Relaxed crystal structures

CaTiN2 (Pmmn), relaxed in PBE:
{"group": "Pmmn", "origin": 2, "cell": {"a": 3.658, "b": 3.918, "c": 7.565}, "sites": [["Ca", "2a", 0.25, 0.25, 0.1499], ["Ti", "2a", 0.25, 0.25, 0.5922], ["N", "2a", 0.25, 0.25, 0.8362], ["N", "2b", 0.25, 0.75, 0.524]]}

Li2HfN2 (P-3m1), relaxed in PBE:
{"group": "P-3m1", "cell": {"a": 3.258, "c": 5.469}, "sites": [["Hf", "1a", 0, 0, 0], ["N", "2d", "1/3", "2/3", 0.2216], ["Li", "2d", "1/3", "2/3", 0.6183]]}

CsTaN2 (Fd-3m), relaxed in PBE:
{"group": "Fd-3m", "origin": 2, "cell": {"a": 8.948}, "sites": [["Ta", "8a", 0.125, 0.125, 0.125], ["Cs", "8b", 0.375, 0.375, 0.375], ["N", "16c", 0, 0, 0]]}

Li5ReN4 (Pmmn), relaxed in PBE:
{"group": "Pmmn", "origin": 2, "cell": {"a": 6.728, "b": 6.644, "c": 4.9}, "sites": [["Re", "2a", 0.25, 0.25, 0.2221], ["N", "4e", 0.25, 0.4795, 0.427], ["N", "4f", 0.0216, 0.25, 0.0184], ["Li", "8g", 0.5514, 0.5124, 0.2552], ["Li", "2b", 0.25, 0.75, 0.1975]]}

K2ReN3 (Cmc21), relaxed in PBE:
{"group": "Cmc2_1", "cell": {"a": 12.012, "b": 7.033, "c": 6.003}, "sites": [["K", "8b", 0.1563, 0.3152, 0.05], ["Re", "4a", 0, 0.1522, 0.5646], ["N", "8b", 0.1201, 0.2956, 0.5363], ["N", "4a", 0, 0.044, 0.854]]}
